Relaxed point defects in Ba2IrNbO6 (P63/mmc)

Each is one defect in a periodic cell, named by the atoms that it adds and removes. Nearby atoms may have rearranged, and its site needn't be the most stable one. Unless it was free, the lattice is the bulk crystal's, which may come from another functional.

K in place of one Ba atom (Ba55Ir28KNb28O168, charge -1), loosely relaxed in r2SCAN:
280
Lattice="-11.5131 -9.9706 0 -14.3913 4.9853 0 0 0 -19.297" pbc="T T T"
O -17.272 -4.985 -19.293
O -5.754 -4.984 -19.292
O -18.711 -2.492 -19.292
O -15.832 -2.494 -19.292
O -7.193 -2.492 -19.293
O -4.314 -2.492 -19.292
Ba -17.268 -0.001 -19.295
O -14.39 -0.005 -19.292
O -15.828 2.489 -19.292
O -12.95 2.489 -19.293
Nb -17.27 -6.648 -18.092
Nb -11.513 -6.648 -18.094
Nb -20.149 -1.662 -18.09
Nb -14.39 -1.665 -18.09
Nb -8.634 -1.662 -18.092
Nb -2.876 -1.662 -18.09
Nb -11.512 3.323 -18.092
O -11.512 -8.28 -17.003
O -21.612 -5.833 -17.002
O -18.684 -5.833 -17.002
O -15.858 -5.832 -17.002
O -12.927 -5.833 -17.003
O -10.099 -5.832 -17.003
O -7.17 -5.831 -17.002
O -20.147 -3.294 -17
O -14.391 -3.296 -17.002
O -8.634 -3.293 -17.003
O -18.734 -0.847 -17
O -15.803 -0.848 -16.999
O -12.977 -0.848 -17.001
O -10.047 -0.845 -17.002
O -7.221 -0.846 -17.002
O -4.29 -0.846 -17.001
O -1.463 -0.847 -17.002
O -17.268 1.691 -17
O -11.511 1.691 -17.002
O -5.757 1.691 -17.002
O -12.925 4.137 -17.003
Ba -14.39 -8.31 -16.623
Ba -23.027 -3.324 -16.623
Ba -17.271 -3.324 -16.62
Ba -11.513 -3.326 -16.623
Ba -5.755 -3.323 -16.621
Ba -14.39 1.659 -16.621
Ba -8.634 1.661 -16.62
Ir -14.393 -4.987 -15.851
Ir -8.634 -4.985 -15.851
Ir -14.39 4.983 -15.851
Ir -20.147 -4.986 -15.85
Ir -17.269 -0.001 -15.848
Ir -11.512 -0.001 -15.85
Ir -5.756 -0.001 -15.85
O -12.832 -9.211 -14.475
Ba -17.269 -6.649 -14.465
Ba -11.512 -6.649 -14.46
O -20.148 -6.512 -14.473
O -14.394 -6.511 -14.474
O -8.634 -6.51 -14.475
O -24.583 -4.226 -14.474
O -21.467 -4.224 -14.473
O -18.827 -4.223 -14.473
O -15.715 -4.223 -14.475
O -13.072 -4.224 -14.475
O -9.954 -4.222 -14.474
O -7.312 -4.221 -14.475
Ba -20.147 -1.663 -14.465
Ba -14.39 -1.663 -14.464
Ba -8.635 -1.663 -14.465
Ba -2.877 -1.662 -14.464
O -17.27 -1.526 -14.471
O -11.514 -1.526 -14.473
O -5.757 -1.526 -14.473
O -18.589 0.762 -14.471
O -15.948 0.761 -14.471
O -12.833 0.761 -14.473
O -10.192 0.762 -14.473
O -7.077 0.761 -14.472
O -4.436 0.762 -14.473
Ba -11.512 3.323 -14.465
O -14.391 3.456 -14.475
Ir -20.147 -4.986 -13.094
Ir -14.392 -4.986 -13.096
Ir -8.633 -4.985 -13.097
Ir -17.269 -0.001 -13.093
Ir -11.512 -0.002 -13.094
Ir -5.756 -0.001 -13.094
Ir -14.39 4.982 -13.096
Ba -14.385 -8.307 -12.304
Ba -23.031 -3.321 -12.304
Ba -17.269 -3.324 -12.311
Ba -11.512 -3.332 -12.304
Ba -5.755 -3.325 -12.311
Ba -14.391 1.66 -12.311
Ba -8.634 1.661 -12.312
O -11.511 -8.279 -11.951
O -12.924 -5.834 -11.952
O -10.1 -5.834 -11.951
O -21.612 -5.834 -11.943
O -18.681 -5.832 -11.942
O -15.856 -5.831 -11.943
O -7.169 -5.831 -11.944
O -20.145 -3.294 -11.944
O -14.391 -3.296 -11.943
O -8.634 -3.296 -11.943
O -18.735 -0.847 -11.941
O -15.803 -0.849 -11.942
O -12.978 -0.847 -11.943
O -10.045 -0.846 -11.943
O -7.22 -0.849 -11.943
O -4.291 -0.848 -11.944
O -1.463 -0.847 -11.943
O -17.267 1.692 -11.942
O -11.513 1.691 -11.942
O -5.757 1.691 -11.943
O -12.927 4.137 -11.943
Nb -17.266 -6.648 -10.849
Nb -11.513 -6.649 -10.847
Nb -20.152 -1.664 -10.849
Nb -14.387 -1.667 -10.849
Nb -8.636 -1.666 -10.849
Nb -2.876 -1.658 -10.849
Nb -11.514 3.325 -10.849
O -15.835 -7.479 -9.651
O -12.968 -7.487 -9.682
O -10.058 -7.487 -9.679
O -23.023 -4.99 -9.653
O -11.512 -4.967 -9.683
O -21.582 -2.495 -9.652
O -18.707 -2.493 -9.65
O -12.953 -2.49 -9.651
O -10.071 -2.489 -9.652
O -4.316 -2.496 -9.65
Ba -17.268 -0.002 -9.651
O -14.392 -0.001 -9.65
O -2.88 -0.004 -9.651
Ba -11.512 -9.955 -9.637
Ba -20.154 -4.981 -9.645
O -17.269 -4.985 -9.649
Ba -14.377 -4.995 -9.637
Ba -8.649 -4.996 -9.638
O -15.829 -2.495 -9.649
O -7.194 -2.496 -9.648
O -20.148 -0.002 -9.649
Ba -11.512 -0.01 -9.644
O -8.632 -0.001 -9.65
Ba -5.748 0.001 -9.645
O -15.829 2.492 -9.648
O -12.952 2.491 -9.648
O -10.073 2.49 -9.65
O -7.197 2.492 -9.65
Nb -14.37 -8.298 -8.429
Nb -23.047 -3.313 -8.43
Nb -17.266 -3.326 -8.443
Nb -11.511 -3.35 -8.43
Nb -5.758 -3.327 -8.443
Nb -14.39 1.663 -8.443
Nb -8.633 1.66 -8.444
O -12.983 -9.144 -7.359
O -20.145 -6.679 -7.355
O -14.409 -6.675 -7.358
O -8.613 -6.675 -7.357
O -24.431 -4.159 -7.357
O -21.612 -4.141 -7.359
O -18.679 -4.142 -7.354
O -15.854 -4.142 -7.356
O -12.937 -4.126 -7.358
O -10.085 -4.126 -7.359
O -7.17 -4.142 -7.356
O -17.266 -1.694 -7.355
O -11.512 -1.694 -7.358
O -5.759 -1.695 -7.354
O -18.735 0.843 -7.355
O -15.804 0.847 -7.355
O -12.976 0.848 -7.355
O -10.046 0.845 -7.355
O -7.221 0.844 -7.355
O -4.29 0.844 -7.358
O -14.39 3.294 -7.356
Ba -17.26 -6.656 -6.977
K -11.513 -6.648 -6.995
Ba -20.155 -1.671 -6.978
Ba -14.378 -1.666 -6.978
Ba -8.645 -1.668 -6.977
Ba -2.88 -1.652 -6.978
Ba -11.509 3.334 -6.977
Ir -11.512 -9.964 -6.204
Ir -20.147 -4.987 -6.203
Ir -14.384 -4.99 -6.204
Ir -8.64 -4.99 -6.204
Ir -17.268 -0.002 -6.204
Ir -11.511 -0.002 -6.203
Ir -5.755 -0.002 -6.203
Ba -14.336 -8.278 -4.868
Ba -11.512 -3.389 -4.868
Ba -23.08 -3.294 -4.868
O -11.512 -8.465 -4.805
O -21.467 -5.746 -4.825
O -18.828 -5.749 -4.821
O -15.711 -5.747 -4.823
O -13.086 -5.74 -4.805
O -9.938 -5.74 -4.805
O -7.313 -5.747 -4.822
O -20.15 -3.464 -4.825
O -14.392 -3.463 -4.823
O -8.631 -3.463 -4.823
Ba -17.268 -3.327 -4.828
Ba -5.758 -3.325 -4.828
O -18.587 -0.762 -4.824
O -15.949 -0.764 -4.824
O -12.828 -0.766 -4.824
O -10.194 -0.766 -4.825
O -7.075 -0.763 -4.821
O -4.436 -0.76 -4.824
O -1.317 -0.766 -4.822
O -17.266 1.522 -4.824
O -11.509 1.522 -4.821
O -5.752 1.522 -4.825
Ba -14.388 1.661 -4.828
Ba -8.634 1.66 -4.829
O -13.072 4.221 -4.822
Ir -20.151 -4.985 -3.446
Ir -14.396 -4.983 -3.44
Ir -8.628 -4.983 -3.44
Ir -17.268 -0.001 -3.445
Ir -11.51 -0.005 -3.446
Ir -5.752 0.001 -3.446
Ir -14.39 4.978 -3.441
Ba -17.264 -6.651 -2.686
Ba -11.512 -6.649 -2.717
Ba -20.152 -1.666 -2.686
Ba -14.384 -1.666 -2.686
Ba -8.638 -1.665 -2.687
Ba -2.877 -1.657 -2.686
Ba -11.511 3.328 -2.686
O -12.975 -9.128 -2.29
O -20.147 -6.678 -2.293
O -14.391 -6.675 -2.29
O -8.633 -6.675 -2.29
O -24.441 -4.142 -2.29
O -21.613 -4.14 -2.292
O -18.687 -4.139 -2.291
O -15.864 -4.137 -2.286
O -12.928 -4.141 -2.29
O -10.096 -4.141 -2.291
O -7.161 -4.136 -2.285
O -17.27 -1.691 -2.291
O -11.512 -1.694 -2.292
O -5.753 -1.69 -2.291
O -18.73 0.846 -2.291
O -15.804 0.841 -2.291
O -12.974 0.841 -2.291
O -10.046 0.844 -2.293
O -7.219 0.845 -2.293
O -4.289 0.845 -2.292
O -14.39 3.283 -2.286
Nb -14.389 -8.309 -1.21
Nb -23.027 -3.324 -1.21
Nb -17.273 -3.322 -1.204
Nb -11.512 -3.326 -1.21
Nb -5.751 -3.322 -1.204
Nb -14.389 1.656 -1.205
Nb -8.633 1.66 -1.208
Ba -11.512 -9.969 0
O -15.832 -7.479 0
O -12.952 -7.479 0.002
O -10.073 -7.479 0.002
O -23.024 -4.988 0.001
Ba -20.149 -4.985 0.001
Ba -14.389 -4.988 0
O -11.512 -4.986 0.002
Ba -8.637 -4.987 0
O -21.585 -2.493 0.001
O -12.952 -2.494 0.001
O -10.072 -2.492 0
Ba -11.512 -0.003 0.001
O -8.633 -0.001 0.001
Ba -5.754 -0.001 0.001
O -2.877 -0.002 0.001
O -10.072 2.491 0.001
O -7.195 2.491 0.001

K in place of one Ba atom (Ba55Ir28KNb28O168, charge +1), relaxed in r2SCAN:
280
Lattice="-11.5131 -9.9706 0 -14.3913 4.9853 0 0 0 -19.297" pbc="T T T"
O -12.954 -7.478 -19.295
O -17.274 -4.984 -19.295
O -11.513 -4.983 -19.295
O -5.755 -4.982 -19.294
O -18.712 -2.49 -19.294
O -15.834 -2.492 -19.294
O -4.315 -2.49 -19.294
O -14.392 -0.002 -19.294
O -15.829 2.491 -19.294
Nb -17.271 -6.646 -18.092
Nb -11.514 -6.646 -18.093
Nb -20.15 -1.659 -18.09
Nb -14.392 -1.663 -18.09
Nb -8.635 -1.661 -18.092
Nb -2.877 -1.66 -18.09
Nb -11.514 3.325 -18.092
O -11.513 -8.28 -17.003
O -21.613 -5.829 -17.003
O -18.685 -5.831 -17.003
O -15.858 -5.83 -17.002
O -12.929 -5.831 -17.004
O -10.099 -5.83 -17.004
O -7.172 -5.829 -17.002
O -20.149 -3.293 -17
O -14.391 -3.296 -17.001
O -8.636 -3.293 -17.002
O -18.735 -0.844 -17
O -15.805 -0.846 -17
O -12.977 -0.846 -17.002
O -10.049 -0.844 -17.003
O -7.222 -0.845 -17.002
O -4.291 -0.843 -17.002
O -1.464 -0.844 -17.002
O -17.269 1.692 -16.999
O -11.513 1.692 -17.002
O -5.757 1.691 -17.002
O -12.927 4.141 -17.003
Ba -14.39 -8.307 -16.624
Ba -23.029 -3.321 -16.624
Ba -17.271 -3.322 -16.625
Ba -11.514 -3.325 -16.624
Ba -5.756 -3.322 -16.625
Ba -14.392 1.663 -16.625
Ba -8.635 1.663 -16.625
Ir -20.149 -4.984 -15.851
Ir -14.394 -4.985 -15.852
Ir -8.636 -4.983 -15.852
Ir -11.514 0.002 -15.851
Ir -5.758 0.001 -15.851
Ir 0 0.001 -15.852
Ir -17.271 0.002 -15.849
O -12.831 -9.211 -14.474
Ba -17.271 -6.645 -14.466
Ba -11.515 -6.644 -14.469
O -20.148 -6.501 -14.472
O -14.393 -6.501 -14.472
O -8.635 -6.5 -14.473
O -24.588 -4.228 -14.473
O -21.465 -4.224 -14.472
O -18.832 -4.226 -14.472
O -15.712 -4.224 -14.474
O -13.076 -4.228 -14.474
O -9.953 -4.224 -14.473
O -7.318 -4.225 -14.474
Ba -20.151 -1.659 -14.465
Ba -14.392 -1.658 -14.466
Ba -8.639 -1.658 -14.466
Ba -2.881 -1.657 -14.466
O -17.27 -1.515 -14.47
O -11.513 -1.514 -14.472
O -5.757 -1.516 -14.472
O -18.588 0.762 -14.47
O -15.953 0.758 -14.471
O -12.832 0.761 -14.472
O -10.197 0.76 -14.472
O -7.076 0.761 -14.472
O -4.442 0.759 -14.473
Ba -11.515 3.329 -14.466
O -14.391 3.468 -14.474
Ir -20.148 -4.984 -13.093
Ir -14.393 -4.984 -13.094
Ir -8.635 -4.983 -13.094
Ir -17.27 0.002 -13.09
Ir -11.514 0.003 -13.093
Ir -5.759 0.001 -13.093
Ir -0.001 0.001 -13.094
Ba -14.391 -8.306 -12.305
Ba -23.028 -3.322 -12.305
Ba -17.27 -3.322 -12.309
Ba -11.513 -3.324 -12.305
Ba -5.756 -3.322 -12.309
Ba -14.392 1.663 -12.309
Ba -8.636 1.663 -12.308
O -11.514 -8.277 -11.951
O -21.612 -5.831 -11.942
O -18.683 -5.829 -11.941
O -15.856 -5.829 -11.942
O -12.925 -5.831 -11.95
O -10.102 -5.832 -11.95
O -7.172 -5.829 -11.942
O -20.147 -3.293 -11.943
O -14.391 -3.295 -11.943
O -8.635 -3.295 -11.943
O -18.736 -0.843 -11.94
O -15.804 -0.847 -11.94
O -12.978 -0.844 -11.942
O -10.047 -0.842 -11.942
O -7.221 -0.847 -11.941
O -4.293 -0.845 -11.942
O -1.464 -0.844 -11.942
O -17.268 1.693 -11.94
O -11.515 1.693 -11.942
O -5.759 1.692 -11.943
O -12.929 4.141 -11.941
Nb -17.266 -6.647 -10.849
Nb -11.514 -6.647 -10.847
Nb -20.154 -1.662 -10.848
Nb -14.387 -1.665 -10.848
Nb -8.638 -1.664 -10.849
Nb -2.878 -1.655 -10.848
Nb -11.515 3.329 -10.849
O -12.971 -7.488 -9.681
O -10.057 -7.488 -9.68
O -11.513 -4.964 -9.681
Ba -11.513 -9.96 -9.638
O -15.836 -7.477 -9.646
O -23.025 -4.988 -9.646
Ba -20.155 -4.981 -9.643
O -17.271 -4.983 -9.646
Ba -14.383 -4.99 -9.638
Ba -8.644 -4.99 -9.639
O -5.757 -4.985 -9.645
O -21.584 -2.493 -9.647
O -18.707 -2.491 -9.647
O -15.831 -2.492 -9.646
O -12.954 -2.488 -9.646
O -10.072 -2.488 -9.646
O -7.195 -2.493 -9.646
O -4.319 -2.494 -9.647
Ba -17.27 0 -9.647
O -14.393 0.002 -9.646
Ba -11.513 -0.007 -9.644
O -8.633 0.001 -9.647
Ba -5.751 0.004 -9.644
O -2.881 -0.003 -9.646
O -15.831 2.493 -9.645
O -12.953 2.492 -9.646
O -10.074 2.491 -9.647
O -7.198 2.494 -9.647
Nb -14.369 -8.295 -8.428
Nb -11.513 -3.35 -8.428
Nb -23.05 -3.311 -8.428
Nb -17.268 -3.324 -8.442
Nb -5.759 -3.326 -8.441
Nb -14.392 1.664 -8.441
Nb -8.634 1.662 -8.443
O -12.985 -9.144 -7.354
O -20.149 -6.676 -7.351
O -14.411 -6.672 -7.353
O -8.615 -6.672 -7.352
O -24.434 -4.159 -7.353
O -21.615 -4.138 -7.353
O -18.682 -4.14 -7.351
O -15.853 -4.142 -7.353
O -12.941 -4.125 -7.354
O -10.086 -4.124 -7.355
O -7.174 -4.143 -7.352
O -11.514 -1.694 -7.352
O -18.736 0.844 -7.351
O -15.806 0.848 -7.35
O -12.977 0.848 -7.351
O -10.048 0.844 -7.352
O -7.22 0.846 -7.353
O -4.29 0.846 -7.352
O -14.391 3.299 -7.351
O -17.267 -1.691 -7.349
O -5.759 -1.692 -7.349
Ba -17.27 -6.652 -6.986
K -11.513 -6.645 -7
Ba -20.148 -1.668 -6.985
Ba -14.387 -1.661 -6.985
Ba -8.64 -1.66 -6.986
Ba -2.882 -1.658 -6.985
Ba -11.509 3.326 -6.986
Ir -11.513 -9.963 -6.2
Ir -20.148 -4.986 -6.203
Ir -14.385 -4.99 -6.2
Ir -8.641 -4.99 -6.2
Ir -17.269 -0.001 -6.202
Ir -11.513 -0.002 -6.203
Ir -5.755 -0.001 -6.202
Ba -14.343 -8.285 -4.858
Ba -11.512 -3.382 -4.859
Ba -23.071 -3.302 -4.859
O -11.514 -8.471 -4.805
O -21.467 -5.741 -4.825
O -18.832 -5.744 -4.821
O -15.709 -5.743 -4.824
O -13.087 -5.737 -4.803
O -9.937 -5.733 -4.803
O -7.316 -5.746 -4.823
O -20.152 -3.469 -4.825
O -14.393 -3.471 -4.824
O -8.637 -3.471 -4.824
Ba -17.27 -3.327 -4.829
Ba -5.752 -3.326 -4.829
O -18.586 -0.757 -4.823
O -15.951 -0.76 -4.823
O -12.829 -0.76 -4.824
O -10.196 -0.763 -4.825
O -7.071 -0.754 -4.821
O -4.436 -0.757 -4.824
O -1.317 -0.756 -4.824
O -17.269 1.516 -4.823
O -11.512 1.513 -4.821
O -5.755 1.515 -4.825
Ba -14.389 1.658 -4.829
Ba -8.633 1.658 -4.83
O -13.072 4.226 -4.824
Ir -20.151 -4.984 -3.445
Ir -14.399 -4.982 -3.442
Ir -8.627 -4.981 -3.443
Ir -17.268 0 -3.444
Ir -11.512 -0.005 -3.445
Ir -5.753 0.002 -3.445
Ir -14.39 4.978 -3.444
Ba -17.27 -6.649 -2.675
Ba -11.514 -6.648 -2.701
Ba -20.15 -1.665 -2.674
Ba -14.388 -1.663 -2.675
Ba -8.637 -1.662 -2.674
Ba -2.879 -1.658 -2.675
Ba -11.512 3.325 -2.675
O -12.975 -9.128 -2.294
O -20.15 -6.676 -2.296
O -14.393 -6.672 -2.294
O -8.633 -6.672 -2.295
O -24.443 -4.143 -2.294
O -21.615 -4.139 -2.295
O -18.688 -4.137 -2.293
O -15.865 -4.136 -2.289
O -12.931 -4.141 -2.293
O -10.096 -4.14 -2.293
O -7.163 -4.135 -2.29
O -17.271 -1.689 -2.294
O -11.513 -1.693 -2.296
O -5.754 -1.688 -2.295
O -18.732 0.847 -2.293
O -15.805 0.843 -2.293
O -12.977 0.841 -2.293
O -10.047 0.844 -2.296
O -7.22 0.847 -2.295
O -4.29 0.846 -2.295
O -14.391 3.287 -2.292
Nb -14.39 -8.308 -1.208
Nb -23.028 -3.322 -1.208
Nb -17.274 -3.322 -1.203
Nb -11.514 -3.325 -1.208
Nb -5.753 -3.321 -1.203
Nb -14.391 1.658 -1.203
Nb -8.634 1.662 -1.206
O -15.832 -7.477 -0.002
O -10.073 -7.478 0.001
O -23.027 -4.985 -0.001
Ba -20.149 -4.983 0
Ba -14.392 -4.985 0.001
Ba -8.636 -4.984 0.001
O -21.588 -2.491 -0.001
O -12.953 -2.493 -0.001
O -10.074 -2.492 -0.002
O -7.194 -2.49 0.002
Ba -17.269 0 0.002
Ba -11.513 -0.001 0
O -8.635 0.001 0
Ba -5.756 0.001 0
O -2.878 0.001 -0.001
Ba 0 0.001 0
O -12.952 2.491 0.001
O -10.073 2.493 0
O -7.197 2.493 -0.001
